Relaxed structures from a DFT study of these cases:
- Al on In's site with added H near the interface of amorphous HfO2 on amorphous In2O3
- Al on In's site near the interface of amorphous HfO2 on amorphous In2O3

They can include metastable forms and reference structures, such as a clean host or a free molecule. Learned potentials proposed many of the starting structures, and made any amorphous part.

A periodic cell (AlHf40In51O158, charge -1, net moment 1 μB), relaxed in HSE06:
250
Lattice="11 0 0 0 11 0 0 0 26.2338" pbc="T T T"
O 10.909 9.524 0.048
Hf 7.714 8.216 0.221
O 5.915 9.533 0.16
Hf 5.474 5.644 0.328
O 9.53 7.191 0.264
O 0.05 4.586 0.377
In 9.877 0.285 0.61
O 1.089 0.858 0.585
O 3.833 6.634 0.647
O 7.78 0.894 0.711
In 1.782 5.774 0.725
O 2.737 3.734 1.006
O 2.85 9.697 1.16
In 5.772 0.406 1.336
In 0.789 2.943 1.435
O 3.806 1.328 1.579
O 6.456 7.293 1.681
In 4.446 8.434 1.656
O 8.674 9.341 1.691
O 9.928 2.009 1.898
In 7.967 2.919 2.027
In 10.684 8.367 1.979
O 5.571 4.699 2.079
O 1.452 7.276 2.216
In 2.155 0.169 2.485
O 6.138 2.056 2.61
In 4.213 3.145 2.665
O 0.981 4.741 2.889
O 8.278 4.804 2.926
O 5.583 10.056 2.966
O 0.235 10.174 3.104
O 1.365 1.957 3.301
In 7.446 9.169 3.325
In 6.54 5.945 3.469
In 10.145 5.329 3.647
O 4.251 7.556 3.582
O 9.978 7.424 3.778
In 10.283 1.477 3.928
In 2.38 6.498 3.892
O 8.264 2.106 4.091
O 3.486 4.574 4.167
In 6.327 1.01 4.524
O 7.154 7.594 4.545
O 2.681 10.516 4.486
O 4.306 2.092 4.566
In 1.606 3.619 4.649
O 10.468 3.443 4.825
O 7.899 10.525 4.787
In 4.245 9.021 5.104
In 0.824 9.597 5.087
O 6.402 5.013 5.421
O 2.269 8.049 5.467
In 8.275 3.553 5.607
O 1.282 5.582 5.595
O 10.685 0.452 5.669
O 9.203 5.441 5.711
In 8.923 7.462 5.693
In 4.786 3.724 5.808
O 5.092 10.815 5.948
In 3.189 0.895 6.034
O 6.637 2.392 6.205
O 1.793 2.539 6.436
O 10.334 8.848 6.457
In 8.982 10.527 6.552
O 4.728 7.974 6.909
In 10.77 4.806 6.983
In 2.592 6.653 7.091
In 5.998 6.257 7.209
O 4.157 5.175 7.251
O 7.595 7.694 7.331
O 4.2 2.293 7.411
O 9.612 2.981 7.439
In 0.316 1.47 7.523
O 1.872 10.853 7.475
In 5.938 1.195 7.755
O 7.411 10.708 7.847
O 1.528 4.903 8.166
O 10.153 6.368 8.272
In 5.964 9.135 8.298
O 10.13 10.931 8.381
In 2.882 3.443 8.498
O 7.274 4.918 8.632
In 0.274 9.054 8.577
O 1.705 7.571 8.703
O 4.638 10.777 8.856
In 8.351 6.855 9.13
In 8.622 3.238 9.345
O 1.438 2.031 9.365
O 6.013 7.33 9.386
In 2.608 0.183 9.463
O 6.58 2.112 9.581
In 0.648 5.917 9.759
O 9.526 8.654 9.769
O 10.293 4.248 9.999
In 8.698 10.645 9.962
O 3.971 3.909 10.161
In 5.966 4.223 10.162
O 6.819 9.797 10.24
O 1.306 9.859 10.354
In 5.578 0.389 10.715
O 9.289 1.607 10.701
In 0.296 2.854 11.103
Al 6.201 7.325 11.15
O 3.62 0.773 11.216
O 7.963 6.864 11.275
O 7.686 3.883 11.353
O 1.568 4.673 11.427
O 0.354 7.104 11.442
O 5.537 5.75 11.548
In 3.575 5.116 11.913
In 9.572 8.154 11.882
In 1.8 8.655 11.929
O 8.789 10.094 12.194
O 3.125 7.128 12.291
In 7.969 2.092 12.365
O 5.717 8.435 12.438
O 6.47 0.679 12.529
O 1.079 1.844 12.768
In 3.204 1.899 12.853
In 8.222 5.223 12.912
O 4.444 3.483 13.034
O 10.1 3.951 12.962
In 0.404 5.61 13.014
O 0.135 9.023 13.328
O 9.563 6.793 13.517
O 3.117 9.389 13.454
In 6.971 9.846 13.474
In 10.121 10.765 13.72
Hf 4.309 7.812 13.93
O 9.286 1.62 13.959
O 7.177 3.222 14.065
O 4.111 5.768 14.18
O 1.518 4.171 14.273
O 6.866 5.728 14.393
Hf 0.144 2.758 14.528
O 3.746 1.036 14.644
Hf 5.389 4.184 14.728
O 8.772 9.344 14.782
O 0.825 6.521 14.897
O 6.041 8.331 14.949
In 2.279 10.538 14.904
O 0.51 0.636 15.117
O 6.957 0.32 15.228
Hf 10.455 7.963 15.235
Hf 2.515 5.527 15.545
Hf 7.981 2.227 15.658
O 9.641 3.65 15.682
O 1.131 9.019 15.776
O 3.606 3.809 15.927
O 3.329 7.405 15.921
Hf 6.997 6.932 16.101
O 9.072 6.548 16.201
Hf 4.953 0.693 16.297
O 5.944 2.673 16.264
O 3.752 10.021 16.424
O 0.967 2.574 16.544
O 9.263 0.863 16.601
O 5.696 5.436 16.574
Hf 8.154 10.145 16.633
O 9.896 9.047 17.024
Hf 9.323 4.832 17.292
Hf 2.422 8.643 17.273
Hf 0.184 0.941 17.421
O 1.952 5.181 17.433
O 7.153 8.523 17.374
O 8.021 3.292 17.508
O 6.367 0.019 17.609
O 3.688 1.314 17.724
Hf 2.629 3.185 17.666
Hf 6.244 4.129 17.968
O 1.38 10.416 18.022
O 0.838 7.515 18.12
O 7.605 5.712 18.23
O 4.425 3.62 18.562
O 10.662 4.558 18.71
O 8.55 10.226 18.833
O 1.502 1.759 18.939
O 10.085 1.625 19.024
Hf 10.274 8.675 18.999
Hf 6.547 9.726 19.113
O 3.208 9.062 19.183
Hf 1.304 5.894 19.349
Hf 2.934 0.186 19.39
O 5.854 7.913 19.497
O 2.153 3.947 19.655
O 3.228 6.302 19.683
O 9.052 7.355 19.814
O 4.958 10.735 19.95
Hf 0.245 3.029 20.116
O 6.181 4.53 20.09
Hf 7.172 6.467 20.213
Hf 8.966 0.615 20.419
O 10.575 10.071 20.401
Hf 4.129 3.743 20.537
O 7.238 1.841 20.604
O 0.487 7.598 20.609
Hf 4.058 7.751 20.583
O 3.705 1.765 20.765
O 7.219 10.29 21.031
O 0.313 5.022 21.146
O 2.021 10.787 21.224
O 9.619 2.53 21.313
O 8.481 5.207 21.268
Hf 5.66 0.827 21.54
O 5.505 6.686 21.57
Hf 7.474 3.551 21.81
Hf 9.917 6.626 21.855
Hf 0.908 9.2 21.855
O 1.13 2.564 21.964
O 3.233 4.758 22
O 7.857 7.627 21.999
O 5.407 2.908 22.137
O 2.789 8.115 22.108
O 9.283 0.205 22.376
O 4.288 0.013 22.744
O 10.042 8.597 22.683
Hf 2.518 1.145 22.815
Hf 8.055 9.614 22.886
Hf 1.339 4.524 22.998
O 6.501 4.823 23.203
O 0.668 6.532 23.184
Hf 10.258 1.843 23.251
Hf 6.541 6.836 23.406
O 6.806 0.341 23.507
O 8.228 2.786 23.47
Hf 4.469 4.449 23.639
O 6.17 8.87 23.582
O 0.825 0.607 23.682
O 3.046 2.864 23.837
O 9.236 6.322 23.899
O 1.18 9.059 23.915
O 10.771 3.716 23.964
O 4.625 6.469 24.087
Hf 2.648 7.343 24.083
O 2.534 5.273 24.465
Hf 5.059 10.335 24.54
Hf 10.486 7.92 24.737
O 8.589 9.051 24.803
O 3.138 0.478 24.883
O 3.552 8.971 24.914
O 9.428 1.162 24.998
Hf 7.496 1.802 25.089
In 9.455 4.797 25.339
O 4.984 3.978 25.544
O 6.907 6.605 25.46
O 5.521 1.199 25.554
O 1.285 7.351 25.647
Hf 1.852 10.111 25.646
In 3.583 2.295 25.886
O 7.95 3.578 26.155

A periodic cell (AlHHf40In51O158, charge +1), relaxed in r2SCAN:
251
Lattice="11 0 0 0 11 0 0 0 26.2338" pbc="T T T"
O 10.903 9.519 0.03
Hf 5.435 5.538 0.226
Hf 7.727 8.22 0.238
O 5.855 9.525 0.245
O 9.522 7.213 0.295
O 10.966 4.59 0.406
In 9.837 0.257 0.622
O 1.095 0.863 0.558
O 3.808 6.558 0.594
O 7.741 0.898 0.733
In 1.732 5.754 0.714
O 2.718 3.729 0.987
O 2.814 9.709 1.145
In 5.745 0.397 1.383
In 0.768 2.923 1.38
In 4.376 8.372 1.497
O 3.791 1.318 1.589
O 8.663 9.411 1.708
O 6.525 7.43 1.805
O 9.919 2.008 1.87
In 10.661 8.403 1.949
In 7.954 2.89 2.01
O 5.561 4.711 2.025
O 1.429 7.335 2.166
In 2.144 0.188 2.471
O 6.112 2.091 2.626
In 4.208 3.127 2.669
O 1.01 4.82 2.881
O 8.261 4.736 3.034
O 0.185 10.26 3.098
O 5.603 10.196 3.208
O 1.37 1.996 3.273
In 7.415 9.094 3.343
In 6.521 5.951 3.419
O 4.222 7.547 3.459
In 10.146 5.397 3.633
In 2.353 6.498 3.823
O 9.896 7.507 3.763
In 10.302 1.433 3.892
O 8.265 1.978 4.068
O 3.503 4.529 4.162
In 6.342 0.946 4.543
O 2.652 10.586 4.518
O 4.349 1.987 4.625
In 1.577 3.631 4.639
O 7.062 7.55 4.648
O 10.427 3.461 4.751
In 4.207 9.075 4.919
O 7.842 10.386 4.947
In 0.761 9.627 5.064
O 6.414 4.954 5.35
O 2.205 8.089 5.332
In 8.305 3.58 5.472
O 1.278 5.604 5.56
O 10.688 0.507 5.707
O 9.199 5.522 5.705
In 8.896 7.557 5.722
In 4.783 3.696 5.791
In 3.194 0.886 6.142
O 6.711 2.365 6.201
O 5.047 10.666 6.216
O 1.824 2.58 6.431
O 10.291 8.938 6.485
O 4.603 7.901 6.696
In 8.943 10.627 6.66
In 10.776 4.932 6.997
In 6.035 6.333 6.973
In 2.635 6.738 7.004
O 4.21 5.198 7.22
O 4.217 2.355 7.441
O 9.628 3.127 7.437
O 7.462 7.886 7.363
In 0.319 1.61 7.536
O 1.867 10.921 7.628
In 6.016 1.404 7.887
In 5.628 9.347 8.005
O 1.589 5.02 8.136
O 7.376 10.776 8.105
O 10.191 6.493 8.255
O 10.102 0.134 8.403
In 2.972 3.597 8.533
O 1.687 7.729 8.538
O 7.262 5.273 8.581
In 0.377 9.304 8.554
O 4.696 0.078 9.053
In 8.427 7.108 9.061
In 8.662 3.494 9.349
O 1.48 2.189 9.369
O 5.392 7.969 9.514
In 2.642 0.382 9.64
O 6.644 2.482 9.58
In 0.797 6.069 9.739
O 9.587 8.862 9.692
O 10.376 4.425 10.026
In 8.633 10.829 9.996
In 6.004 4.636 10.139
O 4.052 4.146 10.19
H 3.738 7.446 10.273
O 1.347 9.979 10.425
O 9.287 1.849 10.657
O 6.718 9.998 10.842
In 5.575 0.847 10.88
O 3.037 7.133 10.89
In 0.31 2.882 11.097
O 7.822 7.411 11.078
Al 6.139 8.161 11.102
O 3.59 1.146 11.379
O 7.708 4.355 11.377
O 1.606 4.689 11.53
O 0.352 7.128 11.46
O 5.616 6.215 11.566
In 9.644 8.299 11.811
In 3.625 5.341 11.938
In 1.888 8.604 11.865
O 9.035 10.306 12.053
O 6.729 1.219 12.505
In 8.257 2.657 12.467
In 7.458 5.984 12.737
O 0.922 1.573 12.76
O 10.195 3.668 12.901
In 0.111 5.511 12.909
O 5.881 8.584 12.875
In 3.007 2.252 13.063
O 4.497 3.695 13.115
In 7.171 10.267 13.21
O 0.227 9.016 13.294
O 9.34 6.813 13.352
O 3.194 9.031 13.425
In 10.388 10.918 13.483
O 3.658 6.167 13.923
O 9.25 1.576 14.042
O 1.625 3.891 14.193
O 7.256 3.526 14.269
O 6.292 6.106 14.479
Hf 4.611 7.957 14.504
O 3.669 0.98 14.577
Hf 0.139 2.632 14.593
O 8.856 9.407 14.616
In 2.276 10.373 14.737
O 0.636 6.337 14.779
Hf 5.403 4.189 14.856
O 6.912 0.319 15.128
Hf 10.417 7.997 15.15
O 0.547 0.52 15.169
Hf 2.389 5.497 15.458
O 6.291 8.481 15.54
Hf 7.975 2.148 15.662
O 9.709 3.582 15.7
O 1.211 8.804 15.699
O 3.595 3.861 15.896
O 3.865 9.716 16.051
Hf 4.93 0.571 16.19
O 9.053 6.458 16.151
O 3.45 7.142 16.221
O 5.912 2.546 16.268
Hf 7.069 6.842 16.427
Hf 8.065 9.987 16.48
O 9.184 0.73 16.606
O 0.95 2.466 16.584
O 5.75 5.271 16.709
O 9.92 9.027 16.921
Hf 9.363 4.736 17.286
Hf 2.41 8.528 17.301
Hf 0.148 0.813 17.411
O 1.81 5.067 17.364
O 8.065 3.185 17.517
O 6.291 10.753 17.484
O 3.639 1.121 17.601
Hf 2.606 3.126 17.64
O 7.499 8.346 17.693
O 1.421 10.331 17.94
Hf 6.288 3.953 18.058
O 0.812 7.461 18.099
O 7.651 5.608 18.278
O 4.435 3.397 18.55
O 10.635 4.481 18.749
O 8.565 10.243 18.823
O 1.514 1.666 18.944
Hf 10.185 8.617 18.944
O 10.087 1.573 19.02
Hf 6.596 9.661 19.123
O 3.225 9.012 19.169
Hf 1.273 5.826 19.33
Hf 2.938 0.127 19.379
O 5.826 7.859 19.502
O 2.151 3.883 19.614
O 3.213 6.229 19.624
O 9.069 7.268 19.861
O 4.977 10.733 19.895
Hf 0.246 2.948 20.115
O 6.136 4.487 20.105
Hf 7.155 6.424 20.237
O 10.575 9.988 20.347
Hf 8.965 0.575 20.407
Hf 4.104 3.669 20.516
O 7.225 1.804 20.563
O 0.493 7.517 20.588
Hf 4.042 7.656 20.576
O 3.676 1.7 20.782
O 7.208 10.251 21.048
O 0.32 4.96 21.148
O 2.004 10.716 21.222
O 9.601 2.496 21.319
O 8.46 5.153 21.285
Hf 5.643 0.779 21.516
O 5.492 6.631 21.606
Hf 7.481 3.488 21.815
Hf 9.91 6.567 21.838
Hf 0.895 9.12 21.812
O 1.111 2.486 21.968
O 3.216 4.719 21.969
O 7.83 7.598 21.986
O 5.397 2.859 22.132
O 2.785 8.026 22.11
O 9.306 0.149 22.37
O 10.028 8.548 22.667
O 4.289 10.929 22.725
Hf 2.508 1.078 22.807
Hf 8.053 9.575 22.889
Hf 1.327 4.471 22.996
O 6.514 4.763 23.231
O 0.601 6.466 23.213
Hf 10.254 1.786 23.262
Hf 6.591 6.775 23.439
O 6.804 0.307 23.513
O 8.235 2.757 23.486
Hf 4.465 4.4 23.586
O 6.191 8.809 23.657
O 0.831 0.57 23.755
O 3.021 2.824 23.806
O 9.13 6.311 23.903
O 1.18 9.015 23.886
O 10.766 3.666 23.978
O 4.661 6.394 24.144
Hf 2.66 7.302 24.091
O 2.528 5.236 24.452
Hf 5.058 10.308 24.536
Hf 10.474 7.887 24.721
O 8.601 9.057 24.818
O 3.153 0.436 24.855
O 3.554 8.921 24.947
O 9.395 1.126 25.008
Hf 7.458 1.768 25.086
In 9.404 4.736 25.292
O 4.964 3.877 25.496
O 6.899 6.591 25.535
O 5.5 1.149 25.565
O 1.267 7.325 25.632
Hf 1.818 10.108 25.594
In 3.538 2.253 25.869
O 7.876 3.572 26.152

A periodic cell (AlHHf40In51O158, charge +1), relaxed in r2SCAN:
251
Lattice="11 0 0 0 11 0 0 0 26.2338" pbc="T T T"
O 10.906 9.518 0.032
Hf 5.407 5.542 0.199
Hf 7.728 8.229 0.234
O 5.858 9.524 0.241
O 9.523 7.215 0.294
O 10.963 4.595 0.404
In 9.833 0.251 0.611
O 1.102 0.861 0.555
O 3.794 6.574 0.608
O 7.739 0.901 0.728
In 1.721 5.764 0.735
O 2.719 3.732 0.984
O 2.817 9.705 1.148
In 5.747 0.396 1.378
In 0.77 2.921 1.367
In 4.388 8.381 1.513
O 3.793 1.318 1.584
O 8.664 9.42 1.703
O 6.536 7.46 1.831
O 9.924 2.003 1.854
In 7.956 2.878 1.991
O 5.548 4.721 2.003
In 10.649 8.414 1.955
O 1.411 7.343 2.193
In 2.15 0.188 2.467
O 6.11 2.096 2.619
In 4.205 3.132 2.659
O 1.002 4.824 2.874
O 8.266 4.727 2.998
O 0.19 10.262 3.108
O 5.612 10.187 3.196
O 1.373 1.997 3.267
In 7.416 9.055 3.342
In 6.536 5.932 3.394
O 4.211 7.546 3.473
In 10.136 5.402 3.617
O 9.84 7.511 3.75
In 2.349 6.498 3.838
In 10.308 1.419 3.871
O 8.27 1.956 4.05
O 3.491 4.521 4.159
In 6.353 0.926 4.518
O 2.664 10.572 4.508
O 4.348 1.968 4.612
In 1.561 3.636 4.632
O 10.417 3.452 4.738
O 7.029 7.517 4.67
In 4.206 9.055 4.937
O 7.858 10.357 4.929
In 0.782 9.637 5.075
O 6.409 4.903 5.309
O 2.222 8.084 5.374
In 8.305 3.553 5.46
O 1.246 5.615 5.55
O 10.704 0.519 5.697
O 9.171 5.518 5.671
In 8.893 7.559 5.736
In 4.772 3.668 5.782
In 3.2 0.883 6.125
O 6.709 2.338 6.18
O 5.059 10.647 6.19
O 1.846 2.595 6.424
O 10.317 8.931 6.482
In 8.97 10.627 6.637
O 4.608 7.888 6.771
In 6.06 6.301 6.892
In 10.73 4.966 6.984
In 2.618 6.721 7.034
O 4.195 5.191 7.182
O 7.444 7.897 7.324
O 9.614 3.139 7.431
In 0.335 1.636 7.518
O 4.223 2.337 7.45
O 1.887 10.909 7.592
In 6.027 1.36 7.858
In 5.691 9.341 7.933
O 1.545 5.028 8.124
O 7.419 10.772 8.062
O 10.046 6.483 8.269
O 10.152 0.15 8.371
In 2.949 3.607 8.504
O 7.202 5.287 8.551
O 1.68 7.693 8.602
In 0.396 9.302 8.558
O 4.731 0.042 9.058
In 8.268 7.204 9.138
O 1.49 2.183 9.35
In 8.687 3.534 9.354
O 6.641 2.473 9.542
In 2.675 0.377 9.599
In 0.655 6.075 9.699
O 5.919 8.209 9.681
O 9.607 8.902 9.694
O 10.421 4.39 10.028
In 8.785 10.893 9.999
In 6.004 4.541 10.099
O 4.026 4.179 10.156
H 6.517 9.515 10.311
O 1.381 9.989 10.405
O 9.338 1.867 10.651
O 6.849 10.344 10.769
In 5.556 1.057 10.873
In 0.35 2.872 11.118
O 8.073 7.244 11.176
O 3.571 1.195 11.344
O 7.742 4.262 11.311
O 3.547 7.392 11.275
Al 5.308 7.713 11.266
O 1.638 4.701 11.534
O 0.493 7.141 11.459
O 5.69 6.001 11.607
In 9.742 8.29 11.825
In 1.986 8.627 11.844
In 3.607 5.332 11.961
O 9.032 10.287 12.085
O 6.703 1.221 12.542
In 8.28 2.61 12.469
In 7.653 5.914 12.7
O 0.954 1.61 12.79
O 5.747 8.598 12.794
O 10.205 3.697 12.901
In 0.212 5.517 12.956
In 3.003 2.249 13.077
O 4.497 3.667 13.077
In 7.116 10.214 13.147
O 0.272 9.033 13.3
O 9.507 6.809 13.444
O 3.157 9.1 13.508
In 10.305 10.848 13.608
O 9.272 1.588 14.054
O 3.894 6.083 14.055
O 7.242 3.453 14.232
O 1.619 3.943 14.214
O 6.582 6.001 14.465
O 3.666 0.994 14.594
Hf 0.138 2.654 14.593
Hf 4.529 8.049 14.588
O 8.861 9.376 14.629
Hf 5.427 4.24 14.793
O 0.768 6.387 14.804
In 2.245 10.426 14.784
O 6.914 0.298 15.11
O 0.524 0.551 15.2
Hf 10.451 7.961 15.167
Hf 2.461 5.488 15.509
O 6.282 8.461 15.472
Hf 7.963 2.151 15.663
O 9.693 3.589 15.703
O 1.201 8.853 15.739
O 3.617 3.826 15.9
O 3.876 9.731 16.071
Hf 4.941 0.604 16.189
O 9.128 6.463 16.201
O 5.914 2.564 16.262
O 3.426 7.186 16.253
Hf 7.109 6.829 16.369
Hf 8.066 9.991 16.475
O 9.179 0.731 16.609
O 0.941 2.488 16.596
O 5.726 5.321 16.665
O 9.917 9.036 16.939
Hf 9.367 4.73 17.304
Hf 2.383 8.553 17.337
Hf 0.139 0.829 17.421
O 1.851 5.07 17.392
O 8.045 3.193 17.521
O 6.299 10.776 17.48
O 3.636 1.124 17.606
Hf 2.613 3.115 17.644
O 7.458 8.358 17.653
Hf 6.264 3.986 18.015
O 1.416 10.351 17.967
O 0.812 7.46 18.116
O 7.637 5.622 18.248
O 4.438 3.4 18.553
O 10.65 4.484 18.758
O 8.561 10.235 18.83
Hf 10.181 8.621 18.945
O 10.078 1.584 19.023
O 1.51 1.673 18.954
Hf 6.591 9.665 19.111
O 3.216 9.02 19.203
Hf 1.285 5.824 19.348
Hf 2.939 0.137 19.393
O 5.829 7.867 19.522
O 2.158 3.881 19.629
O 3.225 6.228 19.643
O 9.064 7.265 19.85
O 4.981 10.745 19.887
Hf 0.25 2.95 20.123
O 6.141 4.493 20.086
Hf 7.153 6.423 20.226
Hf 8.962 0.573 20.408
O 10.574 9.989 20.352
Hf 4.109 3.677 20.516
O 7.228 1.8 20.571
O 0.492 7.513 20.603
Hf 4.049 7.656 20.596
O 3.675 1.704 20.788
O 7.203 10.247 21.047
O 0.325 4.96 21.158
O 2.001 10.72 21.232
O 9.602 2.498 21.322
O 8.461 5.154 21.279
Hf 5.644 0.78 21.513
O 5.497 6.62 21.621
Hf 7.486 3.487 21.808
Hf 9.906 6.569 21.839
Hf 0.893 9.121 21.817
O 1.108 2.484 21.978
O 3.215 4.719 21.974
O 7.834 7.598 21.982
O 5.4 2.865 22.127
O 2.783 8.017 22.126
O 9.305 0.148 22.37
O 10.027 8.548 22.671
O 4.29 10.924 22.721
Hf 2.509 1.076 22.811
Hf 8.051 9.573 22.884
Hf 1.326 4.469 23.005
O 6.523 4.756 23.238
O 0.58 6.458 23.235
Hf 10.255 1.784 23.26
Hf 6.615 6.764 23.445
O 6.802 0.302 23.509
O 8.234 2.75 23.478
Hf 4.471 4.396 23.579
O 6.196 8.799 23.662
O 0.831 0.565 23.759
O 3.022 2.823 23.808
O 9.101 6.313 23.902
O 1.181 9.009 23.891
O 10.762 3.663 23.985
Hf 2.663 7.299 24.105
O 4.678 6.38 24.175
O 2.533 5.237 24.452
Hf 5.061 10.303 24.531
Hf 10.474 7.885 24.724
O 8.605 9.062 24.819
O 3.154 0.431 24.852
O 3.559 8.919 24.949
O 9.391 1.121 25.003
Hf 7.456 1.766 25.076
In 9.401 4.739 25.291
O 4.963 3.865 25.488
O 5.5 1.144 25.56
O 6.899 6.59 25.555
O 1.27 7.329 25.643
Hf 1.821 10.104 25.595
In 3.538 2.249 25.866
O 7.879 3.565 26.139

A periodic cell (AlHHf40In51O158, charge +1), relaxed in r2SCAN:
251
Lattice="11 0 0 0 11 0 0 0 26.2338" pbc="T T T"
O 10.895 9.516 0.027
Hf 7.713 8.174 0.227
Hf 5.492 5.56 0.279
O 9.518 7.197 0.297
O 5.84 9.515 0.259
O 10.952 4.587 0.423
O 3.811 6.528 0.544
In 9.833 0.255 0.631
O 1.071 0.865 0.565
O 7.735 0.888 0.741
In 1.749 5.727 0.677
O 2.703 3.716 0.994
O 2.792 9.718 1.134
In 5.727 0.392 1.386
In 0.754 2.919 1.397
In 4.324 8.346 1.451
O 3.777 1.317 1.592
O 6.44 7.265 1.646
O 8.657 9.376 1.687
O 9.902 2.004 1.891
In 10.7 8.384 1.923
In 7.93 2.889 2.022
O 5.539 4.677 2.06
O 1.485 7.321 2.131
In 2.127 0.192 2.467
O 6.093 2.075 2.632
In 4.183 3.122 2.687
O 1.002 4.814 2.89
O 8.213 4.725 3.094
O 0.189 10.242 3.095
O 5.612 10.216 3.226
O 1.36 1.996 3.292
In 7.466 9.22 3.346
In 6.444 5.988 3.428
O 4.242 7.544 3.438
In 10.131 5.381 3.602
In 2.346 6.498 3.823
O 9.997 7.496 3.752
In 10.282 1.449 3.917
O 8.242 1.996 4.076
O 3.481 4.557 4.177
O 7.128 7.606 4.506
O 2.674 10.595 4.514
In 6.323 0.984 4.566
O 4.331 2.04 4.642
In 1.558 3.644 4.657
O 10.41 3.465 4.761
In 4.23 9.088 4.893
O 7.874 10.445 4.972
In 0.789 9.639 5.064
O 2.229 8.091 5.336
In 8.257 3.643 5.425
O 6.371 5.061 5.394
O 1.26 5.625 5.577
In 8.932 7.572 5.646
O 10.697 0.507 5.712
O 9.197 5.538 5.676
In 4.769 3.76 5.811
In 3.197 0.912 6.14
O 6.682 2.444 6.199
O 5.091 10.726 6.172
O 1.817 2.597 6.449
O 10.365 8.919 6.499
O 4.606 7.967 6.703
In 8.98 10.587 6.686
In 10.724 4.968 6.996
In 2.597 6.751 7.016
In 6.015 6.394 7.096
O 7.557 7.939 7.192
O 4.168 5.246 7.259
In 0.302 1.622 7.54
O 4.206 2.392 7.455
O 9.639 3.146 7.467
O 1.877 10.923 7.608
In 6.015 1.448 7.879
In 5.719 9.397 7.926
O 1.521 5.041 8.146
O 7.401 10.828 8.115
O 10.071 6.485 8.323
O 10.114 0.125 8.418
In 2.923 3.624 8.524
O 7.27 5.233 8.583
In 0.38 9.288 8.576
O 1.766 7.716 8.673
O 4.702 0.054 8.994
In 8.243 7.223 9.081
O 5.965 7.782 9.23
O 1.467 2.197 9.373
In 8.655 3.533 9.353
In 2.65 0.384 9.605
O 6.625 2.483 9.595
In 0.651 6.057 9.734
O 9.565 8.865 9.697
H 3.611 8.052 9.959
In 8.621 10.834 10.013
O 10.355 4.415 10.128
In 5.986 4.605 10.123
O 4.013 4.183 10.178
O 1.289 10.053 10.411
O 9.271 1.86 10.654
O 6.592 9.955 10.845
In 5.564 0.825 10.857
O 3.861 8.279 10.867
In 0.299 2.835 11.113
Al 5.852 8.112 11.053
O 7.772 7.461 11.171
O 3.591 1.167 11.34
O 7.658 4.371 11.412
O 1.649 4.798 11.495
O 5.519 6.209 11.497
O 0.532 7.217 11.457
In 9.683 8.284 11.792
In 1.983 8.745 11.85
In 3.645 5.299 11.979
O 8.998 10.283 12.046
O 6.739 1.197 12.476
In 8.249 2.663 12.47
In 7.436 6.06 12.716
O 0.962 1.583 12.766
O 10.224 3.673 12.902
In 0.165 5.522 12.91
O 5.844 8.513 12.91
In 3.029 2.225 13.063
O 4.501 3.696 13.138
In 7.11 10.209 13.148
O 9.413 6.795 13.322
O 0.235 9.029 13.298
O 3.185 9.123 13.482
In 10.292 10.856 13.564
O 3.567 6.274 13.857
O 9.266 1.584 14.035
O 1.648 3.903 14.168
O 7.268 3.45 14.287
O 6.3 6.035 14.468
Hf 4.573 8.012 14.523
O 3.68 0.989 14.601
Hf 0.158 2.631 14.575
O 8.851 9.371 14.603
O 0.631 6.303 14.822
In 2.251 10.409 14.796
Hf 5.45 4.13 14.883
O 6.914 0.282 15.111
Hf 10.434 7.967 15.142
O 0.52 0.522 15.176
Hf 2.407 5.49 15.457
O 6.299 8.453 15.549
Hf 7.993 2.1 15.677
O 9.725 3.547 15.709
O 1.22 8.786 15.703
O 3.612 3.859 15.895
O 9.037 6.428 16.131
O 3.874 9.699 16.06
Hf 4.945 0.553 16.199
O 3.466 7.12 16.234
O 5.93 2.507 16.299
Hf 7.063 6.813 16.426
Hf 8.057 9.94 16.465
O 9.192 0.681 16.602
O 0.984 2.456 16.57
O 5.77 5.226 16.713
O 9.915 8.986 16.909
Hf 9.37 4.717 17.277
Hf 2.409 8.506 17.308
Hf 0.157 0.819 17.412
O 1.819 5.057 17.36
O 8.084 3.158 17.524
O 6.306 10.732 17.484
O 3.651 1.108 17.608
Hf 2.62 3.125 17.643
O 7.508 8.317 17.699
O 1.428 10.332 17.918
Hf 6.31 3.921 18.08
O 0.81 7.448 18.093
O 7.658 5.585 18.281
O 4.446 3.387 18.559
O 10.643 4.468 18.742
O 8.574 10.223 18.827
O 1.518 1.664 18.943
Hf 10.178 8.605 18.938
O 10.089 1.569 19.019
Hf 6.605 9.648 19.127
O 3.217 9.016 19.168
Hf 1.272 5.816 19.328
Hf 2.943 0.124 19.381
O 5.825 7.852 19.487
O 2.159 3.879 19.618
O 3.207 6.236 19.607
O 9.072 7.257 19.863
O 4.983 10.72 19.9
Hf 0.25 2.942 20.118
O 6.147 4.47 20.114
Hf 7.16 6.414 20.227
O 10.585 9.981 20.337
Hf 8.973 0.564 20.409
Hf 4.112 3.66 20.527
O 7.231 1.799 20.564
O 0.495 7.507 20.575
Hf 4.04 7.657 20.563
O 3.682 1.692 20.783
O 0.318 4.945 21.145
O 7.216 10.247 21.05
O 2.002 10.719 21.227
O 9.608 2.484 21.325
O 8.463 5.145 21.283
Hf 5.65 0.771 21.521
O 5.488 6.62 21.57
Hf 7.481 3.485 21.822
Hf 9.92 6.555 21.834
Hf 0.899 9.11 21.801
O 1.117 2.478 21.97
O 3.222 4.716 21.974
O 7.827 7.592 21.985
O 5.402 2.844 22.14
O 2.791 8.04 22.098
O 9.317 0.139 22.374
O 10.03 8.538 22.657
O 4.29 10.931 22.731
Hf 2.513 1.077 22.811
Hf 8.057 9.568 22.89
Hf 1.34 4.464 22.996
O 6.503 4.767 23.214
O 0.652 6.475 23.177
Hf 10.258 1.782 23.27
Hf 6.546 6.787 23.404
O 6.809 0.31 23.518
O 8.243 2.768 23.501
Hf 4.468 4.401 23.608
O 6.178 8.821 23.644
O 0.84 0.575 23.78
O 3.026 2.825 23.808
O 9.203 6.291 23.895
O 1.172 9.02 23.879
O 10.781 3.659 23.985
O 4.627 6.417 24.08
Hf 2.647 7.299 24.078
O 2.52 5.228 24.471
Hf 5.052 10.309 24.542
Hf 10.472 7.879 24.712
O 8.59 9.029 24.811
O 3.158 0.448 24.863
O 3.538 8.927 24.946
O 9.392 1.118 25.012
Hf 7.459 1.765 25.092
In 9.405 4.725 25.292
O 4.976 3.902 25.515
O 6.925 6.561 25.454
O 5.501 1.151 25.57
O 1.251 7.314 25.624
Hf 1.803 10.127 25.573
In 3.553 2.27 25.874
O 7.874 3.573 26.169
